Relaxed structures from a DFT study of these cases:
- a 2-atom Ti cluster on bare β-Mo2N(001)
- a single Ti adatom on bare β-Mo2N(001)
- a 3-atom Ti cluster on bare β-Mo2N(001)
- a 4-atom Ti cluster on bare β-Mo2N(001)
- a 5-atom Ti cluster on bare β-Mo2N(001)
- a 6-atom Ti cluster on bare β-Mo2N(001)

They can include metastable forms and reference structures, such as a clean host or a free molecule. Learned potentials proposed many of the starting structures, and made any amorphous part.

A slab (Mo64N32Ti4, net moment 1.1 μB), relaxed in r2SCAN+rVV10 with the first 48 atoms held:
100
Lattice="12.0144 0 0 0 12.0144 0 0 0 24.9" pbc="T T F"
Mo 3.004 0 2
Mo 9.011 0 2
Mo 0 3.004 2
Mo 6.007 3.004 2
Mo 3.004 6.007 2
Mo 9.011 6.007 2
Mo 0 9.011 2
Mo 6.007 9.011 2
N 4.505 1.502 2.11
N 10.513 1.502 2.11
N 1.502 4.505 2.11
N 7.509 4.505 2.11
N 4.505 7.509 2.11
N 10.513 7.509 2.11
N 1.502 10.513 2.11
N 7.509 10.513 2.11
Mo 0 0 2.221
Mo 6.007 0 2.221
Mo 3.004 3.004 2.221
Mo 9.011 3.004 2.221
Mo 0 6.007 2.221
Mo 6.007 6.007 2.221
Mo 3.004 9.011 2.221
Mo 9.011 9.011 2.221
Mo 1.502 1.502 3.975
Mo 7.509 1.502 3.975
Mo 4.505 4.505 3.975
Mo 10.513 4.505 3.975
Mo 1.502 7.509 3.975
Mo 7.509 7.509 3.975
Mo 4.505 10.513 3.975
Mo 10.513 10.513 3.975
N 3.004 0 4.085
N 9.011 0 4.085
N 0 3.004 4.085
N 6.007 3.004 4.085
N 3.004 6.007 4.085
N 9.011 6.007 4.085
N 0 9.011 4.085
N 6.007 9.011 4.085
Mo 4.505 1.502 4.196
Mo 10.513 1.502 4.196
Mo 1.502 4.505 4.196
Mo 7.509 4.505 4.196
Mo 4.505 7.509 4.196
Mo 10.513 7.509 4.196
Mo 1.502 10.513 4.196
Mo 7.509 10.513 4.196
Mo 5.99 0.016 6.138
N 1.5 1.49 6.062
N 7.508 1.51 6.062
Mo 3.019 2.986 6.139
N 4.514 4.504 6.062
N 10.509 4.511 6.063
Mo 0.026 5.98 6.065
N 1.493 7.51 6.063
N 7.515 7.506 6.062
Mo 8.984 9.037 6.065
N 4.494 10.511 6.062
N 10.514 10.504 6.063
Mo 9.033 3.008 6.175
Mo 6.012 6.029 6.176
Mo 2.997 8.992 6.174
Mo 11.996 12.007 6.174
Mo 3.045 0.041 6.296
Mo 9.01 0.012 6.281
Mo -0.001 2.991 6.281
Mo 5.966 2.962 6.295
Mo 8.917 5.913 6.292
Mo 3.015 6.007 6.281
Mo 5.995 9.01 6.281
Mo 0.096 9.106 6.293
Mo 7.536 1.436 8.043
Mo 4.506 1.503 7.98
Mo 10.512 1.5 7.981
Mo 1.473 1.57 8.043
Mo 1.539 4.47 7.988
Mo 4.44 4.533 8.043
Mo 7.482 4.478 8.018
Mo 4.504 7.508 7.981
Mo 10.512 7.509 7.981
Mo 1.53 10.541 8.019
Mo 4.573 10.484 8.043
Mo 7.473 10.55 7.988
Mo 10.435 4.447 8.114
Mo 7.45 7.432 8.114
Mo 1.561 7.586 8.114
Mo 10.589 10.571 8.114
N 0.086 5.921 8.162
N 8.924 9.097 8.162
N 5.976 0.032 8.356
N 0.034 0.088 8.363
N 8.978 2.914 8.364
N 3.035 2.973 8.356
N 5.918 5.975 8.364
N 3.092 9.045 8.363
Ti 8.87 5.868 9.722
Ti 0.142 9.152 9.718
Ti 11.544 6.477 10.006
Ti 9.48 8.54 10.006

A slab (Mo64N32Ti4), relaxed in RPBE with the first 48 atoms held:
100
Lattice="12.0144 0 0 0 12.0144 0 0 0 24.9" pbc="T T F"
Mo 3.004 0 2
Mo 9.011 0 2
Mo 0 3.004 2
Mo 6.007 3.004 2
Mo 3.004 6.007 2
Mo 9.011 6.007 2
Mo 0 9.011 2
Mo 6.007 9.011 2
N 4.505 1.502 2.11
N 10.513 1.502 2.11
N 1.502 4.505 2.11
N 7.509 4.505 2.11
N 4.505 7.509 2.11
N 10.513 7.509 2.11
N 1.502 10.513 2.11
N 7.509 10.513 2.11
Mo 0 0 2.221
Mo 6.007 0 2.221
Mo 3.004 3.004 2.221
Mo 9.011 3.004 2.221
Mo 0 6.007 2.221
Mo 6.007 6.007 2.221
Mo 3.004 9.011 2.221
Mo 9.011 9.011 2.221
Mo 1.502 1.502 3.975
Mo 7.509 1.502 3.975
Mo 4.505 4.505 3.975
Mo 10.513 4.505 3.975
Mo 1.502 7.509 3.975
Mo 7.509 7.509 3.975
Mo 4.505 10.513 3.975
Mo 10.513 10.513 3.975
N 3.004 0 4.085
N 9.011 0 4.085
N 0 3.004 4.085
N 6.007 3.004 4.085
N 3.004 6.007 4.085
N 9.011 6.007 4.085
N 0 9.011 4.085
N 6.007 9.011 4.085
Mo 4.505 1.502 4.196
Mo 10.513 1.502 4.196
Mo 1.502 4.505 4.196
Mo 7.509 4.505 4.196
Mo 4.505 7.509 4.196
Mo 10.513 7.509 4.196
Mo 1.502 10.513 4.196
Mo 7.509 10.513 4.196
N 1.5 1.495 6.117
N 7.511 1.509 6.117
N 4.513 4.507 6.117
N 10.512 4.512 6.111
N 1.495 7.51 6.111
N 7.515 7.508 6.111
N 4.498 10.511 6.117
N 10.513 10.506 6.111
Mo 5.999 0.008 6.227
Mo 3.012 2.995 6.227
Mo 9.033 3.011 6.246
Mo 0.017 5.991 6.181
Mo 6.015 6.029 6.246
Mo 2.996 8.989 6.246
Mo 8.994 9.027 6.179
Mo 11.993 12.007 6.246
Mo 3.019 0.015 6.345
Mo 9.015 0.018 6.338
Mo 5.992 2.989 6.345
Mo 12.01 2.986 6.338
Mo 8.94 5.936 6.334
Mo 3.022 6.012 6.338
Mo 5.989 9.007 6.338
Mo 0.071 9.082 6.334
Mo 1.489 1.547 8.122
Mo 4.505 1.502 8.062
Mo 7.522 1.456 8.122
Mo 10.513 1.502 8.081
Mo 1.551 4.456 8.073
Mo 4.46 4.519 8.122
Mo 7.496 4.493 8.118
Mo 4.505 7.509 8.081
Mo 10.512 7.509 8.091
Mo 1.515 10.525 8.119
Mo 4.551 10.5 8.122
Mo 7.46 10.562 8.072
Mo 10.445 4.472 8.191
Mo 7.475 7.442 8.191
Mo 1.535 7.577 8.191
Mo 10.58 10.546 8.191
N 0.099 5.909 8.325
N 8.913 9.109 8.323
N 5.972 0.036 8.489
N 0.028 0.076 8.474
N 8.983 2.927 8.474
N 3.04 2.968 8.49
N 5.931 5.979 8.474
N 3.08 9.039 8.474
Ti 8.853 5.85 9.901
Ti 0.157 9.168 9.901
Ti 11.532 6.489 10.172
Ti 9.491 8.53 10.171

A slab (Mo64N32Ti4, net moment 5.8 μB), relaxed in r2SCAN+rVV10 with the first 48 atoms held:
100
Lattice="12.0144 0 0 0 12.0144 0 0 0 24.9" pbc="T T F"
Mo 3.004 0 2
Mo 9.011 0 2
Mo 0 3.004 2
Mo 6.007 3.004 2
Mo 3.004 6.007 2
Mo 9.011 6.007 2
Mo 0 9.011 2
Mo 6.007 9.011 2
N 4.505 1.502 2.11
N 10.513 1.502 2.11
N 1.502 4.505 2.11
N 7.509 4.505 2.11
N 4.505 7.509 2.11
N 10.513 7.509 2.11
N 1.502 10.513 2.11
N 7.509 10.513 2.11
Mo 0 0 2.221
Mo 6.007 0 2.221
Mo 3.004 3.004 2.221
Mo 9.011 3.004 2.221
Mo 0 6.007 2.221
Mo 6.007 6.007 2.221
Mo 3.004 9.011 2.221
Mo 9.011 9.011 2.221
Mo 1.502 1.502 3.975
Mo 7.509 1.502 3.975
Mo 4.505 4.505 3.975
Mo 10.513 4.505 3.975
Mo 1.502 7.509 3.975
Mo 7.509 7.509 3.975
Mo 4.505 10.513 3.975
Mo 10.513 10.513 3.975
N 3.004 0 4.085
N 9.011 0 4.085
N 0 3.004 4.085
N 6.007 3.004 4.085
N 3.004 6.007 4.085
N 9.011 6.007 4.085
N 0 9.011 4.085
N 6.007 9.011 4.085
Mo 4.505 1.502 4.196
Mo 10.513 1.502 4.196
Mo 1.502 4.505 4.196
Mo 7.509 4.505 4.196
Mo 4.505 7.509 4.196
Mo 10.513 7.509 4.196
Mo 1.502 10.513 4.196
Mo 7.509 10.513 4.196
Mo 11.986 0.018 6.05
N 1.496 1.494 6.076
N 7.496 1.5 6.071
N 4.503 4.492 6.072
N 10.514 4.507 6.072
N 1.497 7.508 6.067
N 7.511 7.51 6.072
Mo 3.02 8.983 6.056
N 4.498 10.507 6.076
N 10.512 10.508 6.067
Mo 2.999 2.998 6.185
Mo 9.001 3.015 6.161
Mo 0.025 6.005 6.18
Mo 6.018 5.997 6.162
Mo 9.008 9.036 6.18
Mo 6.001 12.01 6.185
Mo 8.994 0.001 6.294
Mo 3.088 0.084 6.276
Mo 0.014 3.003 6.294
Mo 6.019 3.015 6.312
Mo 3.005 5.991 6.295
Mo 8.974 5.97 6.294
Mo 11.933 8.929 6.307
Mo 6.005 9.024 6.294
Mo 4.502 1.497 7.977
Mo 10.494 1.533 7.976
Mo 1.496 4.492 7.981
Mo 7.515 4.511 7.971
Mo 4.54 7.489 7.975
Mo 10.493 7.489 8.024
Mo 1.504 10.518 7.967
Mo 7.495 10.507 7.98
N 11.954 0.076 8.121
Mo 7.552 1.475 8.056
Mo 1.6 1.569 8.096
Mo 4.48 4.548 8.057
Mo 10.52 4.457 8.056
Mo 1.424 7.482 8.119
Mo 7.462 7.515 8.056
N 3.082 8.947 8.131
Mo 10.482 10.434 8.119
Mo 4.57 10.61 8.096
N 6.041 0.046 8.403
N 3.051 3.038 8.404
N 8.979 3.026 8.36
N 11.999 5.927 8.36
N 6.03 5.974 8.362
N 8.929 8.995 8.361
Ti 11.907 8.906 9.845
Ti 2.562 9.471 10.015
Ti 0.434 11.583 10.016
Ti 0.901 9.933 12.156

A slab (Mo64N32Ti4, net moment 4 μB), relaxed in RPBE with the first 48 atoms held:
100
Lattice="12.0144 0 0 0 12.0144 0 0 0 24.9" pbc="T T F"
Mo 3.004 0 2
Mo 9.011 0 2
Mo 0 3.004 2
Mo 6.007 3.004 2
Mo 3.004 6.007 2
Mo 9.011 6.007 2
Mo 0 9.011 2
Mo 6.007 9.011 2
N 4.505 1.502 2.11
N 10.513 1.502 2.11
N 1.502 4.505 2.11
N 7.509 4.505 2.11
N 4.505 7.509 2.11
N 10.513 7.509 2.11
N 1.502 10.513 2.11
N 7.509 10.513 2.11
Mo 0 0 2.221
Mo 6.007 0 2.221
Mo 3.004 3.004 2.221
Mo 9.011 3.004 2.221
Mo 0 6.007 2.221
Mo 6.007 6.007 2.221
Mo 3.004 9.011 2.221
Mo 9.011 9.011 2.221
Mo 1.502 1.502 3.975
Mo 7.509 1.502 3.975
Mo 4.505 4.505 3.975
Mo 10.513 4.505 3.975
Mo 1.502 7.509 3.975
Mo 7.509 7.509 3.975
Mo 4.505 10.513 3.975
Mo 10.513 10.513 3.975
N 3.004 0 4.085
N 9.011 0 4.085
N 0 3.004 4.085
N 6.007 3.004 4.085
N 3.004 6.007 4.085
N 9.011 6.007 4.085
N 0 9.011 4.085
N 6.007 9.011 4.085
Mo 4.505 1.502 4.196
Mo 10.513 1.502 4.196
Mo 1.502 4.505 4.196
Mo 7.509 4.505 4.196
Mo 4.505 7.509 4.196
Mo 10.513 7.509 4.196
Mo 1.502 10.513 4.196
Mo 7.509 10.513 4.196
N 1.5 1.498 6.127
N 7.501 1.502 6.124
N 4.506 4.497 6.125
N 10.516 4.508 6.127
N 1.5 7.51 6.121
N 7.511 7.512 6.127
N 4.502 10.51 6.127
N 10.513 10.511 6.119
Mo 11.998 0.006 6.177
Mo 9.004 3.01 6.236
Mo 6.014 6 6.236
Mo 3.008 8.996 6.182
Mo 3.068 0.064 6.321
Mo 0.011 3.005 6.35
Mo 3 2.998 6.252
Mo 0.024 6.006 6.255
Mo 8.995 5.99 6.344
Mo 6.008 9.021 6.35
Mo 9.009 9.034 6.254
Mo 6.002 12.011 6.252
Mo 9 0.002 6.353
Mo 6.011 3.007 6.359
Mo 3.006 5.996 6.354
Mo 11.95 8.947 6.353
Mo 4.5 1.495 8.068
Mo 7.539 1.488 8.133
Mo 10.483 1.54 8.066
Mo 1.502 4.494 8.08
Mo 4.492 4.536 8.133
Mo 7.516 4.512 8.064
Mo 10.511 4.472 8.135
Mo 4.545 7.478 8.064
Mo 7.476 7.507 8.135
Mo 10.492 7.488 8.114
Mo 1.494 10.507 8.081
Mo 7.496 10.513 8.08
Mo 1.58 1.556 8.162
Mo 1.424 7.492 8.198
Mo 10.492 10.435 8.197
Mo 4.558 10.591 8.162
N 11.951 0.082 8.296
N 3.089 8.943 8.307
N 6.032 0.039 8.505
N 3.044 3.028 8.506
N 8.978 3.028 8.485
N 12 5.935 8.475
N 6.033 5.973 8.486
N 8.938 8.996 8.475
Ti 11.885 8.885 10.059
Ti 2.522 9.444 10.204
Ti 0.404 11.541 10.204
Ti 0.861 9.885 12.361

A slab (Mo64N32Ti5, net moment 0.1 μB), relaxed in PBEsol with the first 48 atoms held:
101
Lattice="12.0144 0 0 0 12.0144 0 0 0 24.9" pbc="T T F"
Mo 3.004 0 2
Mo 9.011 0 2
Mo 0 3.004 2
Mo 6.007 3.004 2
Mo 3.004 6.007 2
Mo 9.011 6.007 2
Mo 0 9.011 2
Mo 6.007 9.011 2
N 4.505 1.502 2.11
N 10.513 1.502 2.11
N 1.502 4.505 2.11
N 7.509 4.505 2.11
N 4.505 7.509 2.11
N 10.513 7.509 2.11
N 1.502 10.513 2.11
N 7.509 10.513 2.11
Mo 0 0 2.221
Mo 6.007 0 2.221
Mo 3.004 3.004 2.221
Mo 9.011 3.004 2.221
Mo 0 6.007 2.221
Mo 6.007 6.007 2.221
Mo 3.004 9.011 2.221
Mo 9.011 9.011 2.221
Mo 1.502 1.502 3.975
Mo 7.509 1.502 3.975
Mo 4.505 4.505 3.975
Mo 10.513 4.505 3.975
Mo 1.502 7.509 3.975
Mo 7.509 7.509 3.975
Mo 4.505 10.513 3.975
Mo 10.513 10.513 3.975
N 3.004 0 4.085
N 9.011 0 4.085
N 0 3.004 4.085
N 6.007 3.004 4.085
N 3.004 6.007 4.085
N 9.011 6.007 4.085
N 0 9.011 4.085
N 6.007 9.011 4.085
Mo 4.505 1.502 4.196
Mo 10.513 1.502 4.196
Mo 1.502 4.505 4.196
Mo 7.509 4.505 4.196
Mo 4.505 7.509 4.196
Mo 10.513 7.509 4.196
Mo 1.502 10.513 4.196
Mo 7.509 10.513 4.196
N 1.499 1.504 6.049
Mo 0.046 5.964 5.957
N 1.502 7.507 6.003
Mo 3.001 9.007 6.007
Mo 11.977 0.014 6.149
N 7.509 1.505 6.062
Mo 3.043 2.986 6.126
N 4.511 4.505 6.057
N 10.516 4.511 6.06
Mo 6.034 5.967 6.135
N 7.509 7.515 6.056
Mo 9 9.035 6.126
N 4.498 10.514 6.062
N 10.503 10.52 6.069
Mo 5.989 0.005 6.164
Mo 9.021 3.007 6.169
Mo 8.927 5.939 6.236
Mo 0.026 9.073 6.242
Mo 9.015 0.01 6.277
Mo 3.047 0.051 6.252
Mo 6.007 2.997 6.272
Mo 11.971 2.968 6.251
Mo 3.002 5.999 6.265
Mo 6.046 9.052 6.251
Mo 1.494 1.511 8.02
Mo 4.491 1.509 7.972
Mo 7.509 1.498 8.033
Mo 10.508 1.507 7.977
Mo 7.513 4.505 7.977
N 11.947 5.957 7.987
Mo 10.516 7.486 7.953
N 3.06 9.082 8.007
Mo 7.466 10.544 7.971
Mo 10.4 4.413 8.072
Mo 1.507 4.525 8.077
Mo 4.447 4.563 8.058
Mo 1.484 7.522 8.063
Mo 4.504 7.504 8.065
Mo 7.478 7.454 8.06
Mo 1.503 10.505 8.072
Mo 10.627 10.5 8.104
Mo 4.624 10.62 8.069
N 8.924 9.108 8.233
N 12.005 0.075 8.312
N 3.025 2.959 8.275
N 6.041 5.958 8.302
N 6.032 0.081 8.383
N 8.961 2.956 8.376
Ti 2.789 6.197 9.701
Ti 0.204 8.861 9.788
Ti 11.909 6.04 9.926
Ti 9.508 8.334 9.94
Ti 3.139 9.03 9.915

A slab (Mo64N32Ti5), relaxed in PBEsol with the first 48 atoms held:
101
Lattice="12.0144 0 0 0 12.0144 0 0 0 24.9" pbc="T T F"
Mo 3.004 0 2
Mo 9.011 0 2
Mo 0 3.004 2
Mo 6.007 3.004 2
Mo 3.004 6.007 2
Mo 9.011 6.007 2
Mo 0 9.011 2
Mo 6.007 9.011 2
N 4.505 1.502 2.11
N 10.513 1.502 2.11
N 1.502 4.505 2.11
N 7.509 4.505 2.11
N 4.505 7.509 2.11
N 10.513 7.509 2.11
N 1.502 10.513 2.11
N 7.509 10.513 2.11
Mo 0 0 2.221
Mo 6.007 0 2.221
Mo 3.004 3.004 2.221
Mo 9.011 3.004 2.221
Mo 0 6.007 2.221
Mo 6.007 6.007 2.221
Mo 3.004 9.011 2.221
Mo 9.011 9.011 2.221
Mo 1.502 1.502 3.975
Mo 7.509 1.502 3.975
Mo 4.505 4.505 3.975
Mo 10.513 4.505 3.975
Mo 1.502 7.509 3.975
Mo 7.509 7.509 3.975
Mo 4.505 10.513 3.975
Mo 10.513 10.513 3.975
N 3.004 0 4.085
N 9.011 0 4.085
N 0 3.004 4.085
N 6.007 3.004 4.085
N 3.004 6.007 4.085
N 9.011 6.007 4.085
N 0 9.011 4.085
N 6.007 9.011 4.085
Mo 4.505 1.502 4.196
Mo 10.513 1.502 4.196
Mo 1.502 4.505 4.196
Mo 7.509 4.505 4.196
Mo 4.505 7.509 4.196
Mo 10.513 7.509 4.196
Mo 1.502 10.513 4.196
Mo 7.509 10.513 4.196
N 1.499 1.507 6.044
N 7.517 1.504 6.045
Mo 3.018 2.991 6.044
N 10.522 4.503 6.048
N 1.507 7.502 6.048
Mo 6.024 0.001 6.141
Mo 8.994 3.031 6.072
N 4.504 4.511 6.054
N 7.506 7.512 6.056
Mo 3.023 8.995 6.139
N 4.516 10.515 6.051
N 10.506 10.519 6.051
Mo 0.015 11.989 6.077
Mo 6.02 3.036 6.239
Mo 5.993 6.007 6.156
Mo 11.992 6.005 6.152
Mo 9.026 9.017 6.157
Mo 2.979 12.002 6.244
Mo 0.068 3.072 6.26
Mo 3.054 6.048 6.255
Mo 9.023 6.029 6.257
Mo 5.993 9 6.268
Mo 12.009 8.989 6.257
Mo 8.92 11.934 6.253
Mo 1.54 10.45 7.946
Mo 4.479 1.493 8.005
Mo 10.478 1.5 7.954
Mo 1.542 4.505 8.017
Mo 7.483 4.548 7.964
Mo 4.646 4.57 8.045
Mo 1.487 7.532 8.014
Mo 4.506 7.516 7.956
Mo 7.54 7.48 8.024
Mo 10.52 7.519 7.971
Mo 4.446 10.548 8.017
Mo 7.481 10.498 8.005
Mo 1.477 1.451 8.11
Mo 7.42 1.456 8.068
N 3.07 3.085 8.063
Mo 10.581 4.557 8.077
Mo 10.436 10.475 8.087
N 8.922 3.089 8.152
N 0.061 11.888 8.195
N 0.011 6.089 8.327
N 8.992 8.942 8.327
N 3.03 8.976 8.317
N 5.931 11.978 8.317
N 6.027 6.083 8.369
Ti 0.099 3.135 9.682
Ti 8.836 11.87 9.68
Ti 2.89 2.634 9.898
Ti 11.485 0.491 10.005
Ti 9.428 2.502 9.986

A slab (Mo64N32Ti5), relaxed in PBEsol with the first 48 atoms held:
101
Lattice="12.0144 0 0 0 12.0144 0 0 0 24.9" pbc="T T F"
Mo 3.004 0 2
Mo 9.011 0 2
Mo 0 3.004 2
Mo 6.007 3.004 2
Mo 3.004 6.007 2
Mo 9.011 6.007 2
Mo 0 9.011 2
Mo 6.007 9.011 2
N 4.505 1.502 2.11
N 10.513 1.502 2.11
N 1.502 4.505 2.11
N 7.509 4.505 2.11
N 4.505 7.509 2.11
N 10.513 7.509 2.11
N 1.502 10.513 2.11
N 7.509 10.513 2.11
Mo 0 0 2.221
Mo 6.007 0 2.221
Mo 3.004 3.004 2.221
Mo 9.011 3.004 2.221
Mo 0 6.007 2.221
Mo 6.007 6.007 2.221
Mo 3.004 9.011 2.221
Mo 9.011 9.011 2.221
Mo 1.502 1.502 3.975
Mo 7.509 1.502 3.975
Mo 4.505 4.505 3.975
Mo 10.513 4.505 3.975
Mo 1.502 7.509 3.975
Mo 7.509 7.509 3.975
Mo 4.505 10.513 3.975
Mo 10.513 10.513 3.975
N 3.004 0 4.085
N 9.011 0 4.085
N 0 3.004 4.085
N 6.007 3.004 4.085
N 3.004 6.007 4.085
N 9.011 6.007 4.085
N 0 9.011 4.085
N 6.007 9.011 4.085
Mo 4.505 1.502 4.196
Mo 10.513 1.502 4.196
Mo 1.502 4.505 4.196
Mo 7.509 4.505 4.196
Mo 4.505 7.509 4.196
Mo 10.513 7.509 4.196
Mo 1.502 10.513 4.196
Mo 7.509 10.513 4.196
N 1.508 1.507 6.042
N 7.511 1.508 6.049
N 4.507 4.505 6.049
N 10.518 4.498 6.044
N 1.499 7.51 6.045
N 7.511 7.518 6.049
N 4.509 10.511 6.047
N 10.514 10.512 6.029
Mo 0.035 11.988 5.985
Mo 8.988 3.027 6.11
Mo 0.005 6.002 6.14
Mo 6.003 6.019 6.139
Mo 3.02 8.975 6.132
Mo 9.021 9.019 6.148
Mo 3.047 0.032 6.236
Mo 6.007 0.025 6.152
Mo 3.002 2.991 6.162
Mo 0.083 3.084 6.239
Mo 9.008 6.004 6.248
Mo 8.915 11.948 6.242
Mo 5.997 3.003 6.263
Mo 3.037 6.016 6.258
Mo 5.983 8.998 6.259
Mo 12.002 8.983 6.279
Mo 10.537 1.493 7.924
N 0.061 0.013 8.023
Mo 4.509 1.502 7.965
Mo 1.506 4.513 8.014
Mo 4.535 4.503 8.016
Mo 7.468 4.554 7.956
Mo 7.497 7.45 8.015
Mo 4.525 7.512 7.955
Mo 10.52 7.497 8.034
Mo 1.502 7.554 8.048
Mo 1.477 10.5 8.039
Mo 4.474 10.529 8.014
Mo 7.479 10.505 8.017
Mo 7.501 1.421 8.079
Mo 1.568 1.588 8.072
Mo 10.556 4.501 8.075
Mo 10.44 10.444 8.08
N 8.894 3.096 8.223
N 3.098 3.035 8.334
N 0.025 6.015 8.274
N 5.971 6.017 8.334
N 8.905 8.932 8.279
N 3.079 8.981 8.282
N 5.93 12.008 8.312
Ti 11.978 9.079 9.522
Ti 0.138 3.112 9.687
Ti 8.936 11.822 9.705
Ti 11.655 0.343 9.934
Ti 9.575 2.413 9.985

A slab (Mo64N32Ti5), relaxed in PBEsol with the first 48 atoms held:
101
Lattice="12.0144 0 0 0 12.0144 0 0 0 24.9" pbc="T T F"
Mo 3.004 0 2
Mo 9.011 0 2
Mo 0 3.004 2
Mo 6.007 3.004 2
Mo 3.004 6.007 2
Mo 9.011 6.007 2
Mo 0 9.011 2
Mo 6.007 9.011 2
N 4.505 1.502 2.11
N 10.513 1.502 2.11
N 1.502 4.505 2.11
N 7.509 4.505 2.11
N 4.505 7.509 2.11
N 10.513 7.509 2.11
N 1.502 10.513 2.11
N 7.509 10.513 2.11
Mo 0 0 2.221
Mo 6.007 0 2.221
Mo 3.004 3.004 2.221
Mo 9.011 3.004 2.221
Mo 0 6.007 2.221
Mo 6.007 6.007 2.221
Mo 3.004 9.011 2.221
Mo 9.011 9.011 2.221
Mo 1.502 1.502 3.975
Mo 7.509 1.502 3.975
Mo 4.505 4.505 3.975
Mo 10.513 4.505 3.975
Mo 1.502 7.509 3.975
Mo 7.509 7.509 3.975
Mo 4.505 10.513 3.975
Mo 10.513 10.513 3.975
N 3.004 0 4.085
N 9.011 0 4.085
N 0 3.004 4.085
N 6.007 3.004 4.085
N 3.004 6.007 4.085
N 9.011 6.007 4.085
N 0 9.011 4.085
N 6.007 9.011 4.085
Mo 4.505 1.502 4.196
Mo 10.513 1.502 4.196
Mo 1.502 4.505 4.196
Mo 7.509 4.505 4.196
Mo 4.505 7.509 4.196
Mo 10.513 7.509 4.196
Mo 1.502 10.513 4.196
Mo 7.509 10.513 4.196
N 1.502 1.505 6.047
N 7.509 1.498 6.047
N 10.516 4.505 6.047
Mo 6.034 5.98 6
Mo 2.977 9.038 6
N 10.509 10.513 6.047
Mo 11.999 0.015 6.118
Mo 9.026 2.989 6.118
N 4.495 4.513 6.052
N 1.509 7.498 6.052
N 7.502 7.52 6.052
N 4.516 10.506 6.052
Mo 3.016 3.007 6.16
Mo 0.003 6.02 6.16
Mo 9.008 8.999 6.16
Mo 5.995 12.011 6.16
Mo 3.027 0.017 6.252
Mo 9.04 0.029 6.26
Mo 5.984 2.987 6.252
Mo 11.986 2.975 6.261
Mo 2.934 5.937 6.281
Mo 9.028 6.03 6.251
Mo 11.998 8.988 6.252
Mo 6.077 9.081 6.281
Mo 10.513 1.502 7.947
Mo 1.516 1.457 8.014
Mo 4.505 1.502 7.962
Mo 7.495 1.547 8.014
Mo 1.507 4.511 8.017
Mo 7.533 4.481 7.978
Mo 10.468 4.52 8.014
N 6.037 5.978 8.006
Mo 10.512 7.509 7.962
N 2.974 9.04 8.006
Mo 1.478 10.537 7.978
Mo 7.503 10.507 8.017
Mo 10.558 10.498 8.014
Mo 4.443 4.419 8.088
Mo 1.416 7.447 8.088
Mo 4.505 7.509 8.131
Mo 7.595 7.571 8.088
Mo 4.568 10.599 8.088
N 11.991 0.024 8.303
N 6.043 0.082 8.328
N 2.968 2.922 8.328
N 9.034 2.98 8.303
N 11.933 5.972 8.327
N 9.092 9.046 8.327
Ti 2.99 5.993 9.712
Ti 6.022 9.025 9.714
Ti 6.096 5.919 9.925
Ti 2.916 9.1 9.925
Ti 4.506 7.51 10.935

A slab (Mo64N32Ti5), relaxed in PBEsol with the first 48 atoms held:
101
Lattice="12.0144 0 0 0 12.0144 0 0 0 24.9" pbc="T T F"
Mo 3.004 0 2
Mo 9.011 0 2
Mo 0 3.004 2
Mo 6.007 3.004 2
Mo 3.004 6.007 2
Mo 9.011 6.007 2
Mo 0 9.011 2
Mo 6.007 9.011 2
N 4.505 1.502 2.11
N 10.513 1.502 2.11
N 1.502 4.505 2.11
N 7.509 4.505 2.11
N 4.505 7.509 2.11
N 10.513 7.509 2.11
N 1.502 10.513 2.11
N 7.509 10.513 2.11
Mo 0 0 2.221
Mo 6.007 0 2.221
Mo 3.004 3.004 2.221
Mo 9.011 3.004 2.221
Mo 0 6.007 2.221
Mo 6.007 6.007 2.221
Mo 3.004 9.011 2.221
Mo 9.011 9.011 2.221
Mo 1.502 1.502 3.975
Mo 7.509 1.502 3.975
Mo 4.505 4.505 3.975
Mo 10.513 4.505 3.975
Mo 1.502 7.509 3.975
Mo 7.509 7.509 3.975
Mo 4.505 10.513 3.975
Mo 10.513 10.513 3.975
N 3.004 0 4.085
N 9.011 0 4.085
N 0 3.004 4.085
N 6.007 3.004 4.085
N 3.004 6.007 4.085
N 9.011 6.007 4.085
N 0 9.011 4.085
N 6.007 9.011 4.085
Mo 4.505 1.502 4.196
Mo 10.513 1.502 4.196
Mo 1.502 4.505 4.196
Mo 7.509 4.505 4.196
Mo 4.505 7.509 4.196
Mo 10.513 7.509 4.196
Mo 1.502 10.513 4.196
Mo 7.509 10.513 4.196
N 1.497 1.498 6.042
N 7.511 1.503 6.05
N 1.493 7.501 6.019
N 7.519 7.505 6.044
N 4.498 10.516 6.04
Mo 5.984 0.01 6.13
Mo 3.042 2.971 6.117
Mo 9.014 3 6.148
N 4.501 4.504 6.052
N 10.532 4.529 6.059
Mo 6.008 6.006 6.136
Mo 3.006 9.002 6.096
Mo 8.981 9.032 6.132
N 10.501 10.508 6.061
Mo 12 12.009 6.143
Mo 5.983 2.966 6.248
Mo 11.976 2.97 6.244
Mo 6.014 9.027 6.242
Mo 3.026 0.033 6.251
Mo 8.951 5.942 6.258
Mo 0.043 5.986 6.282
Mo 3.045 6.036 6.276
Mo 0.046 9.1 6.254
Mo 9.003 12.009 6.255
Mo 10.532 7.484 7.911
Mo 7.443 10.569 7.947
Mo 7.496 1.449 8.017
Mo 10.495 1.45 7.954
Mo 1.494 1.517 8.011
Mo 4.491 1.499 7.951
Mo 1.521 4.495 7.981
Mo 4.478 4.512 8.046
Mo 7.465 4.469 8
Mo 4.522 7.494 8.012
Mo 1.638 7.642 8.043
Mo 1.494 10.532 8.001
Mo 4.567 10.543 8.005
Mo 10.377 4.316 8.054
Mo 7.463 7.485 8.072
Mo 10.591 10.529 8.091
N 3.111 9.127 8.224
N 8.891 9.154 8.239
N 5.975 0.042 8.334
N 0.019 0.062 8.304
N 8.938 2.847 8.344
N 3.024 2.944 8.277
N 5.982 5.976 8.274
Ti 11.9 5.976 9.515
Ti 8.883 5.871 9.55
Ti 2.745 6.099 9.671
Ti 0.191 8.872 9.742
Ti 9.512 8.448 9.948
N 1.254 7.261 10.13
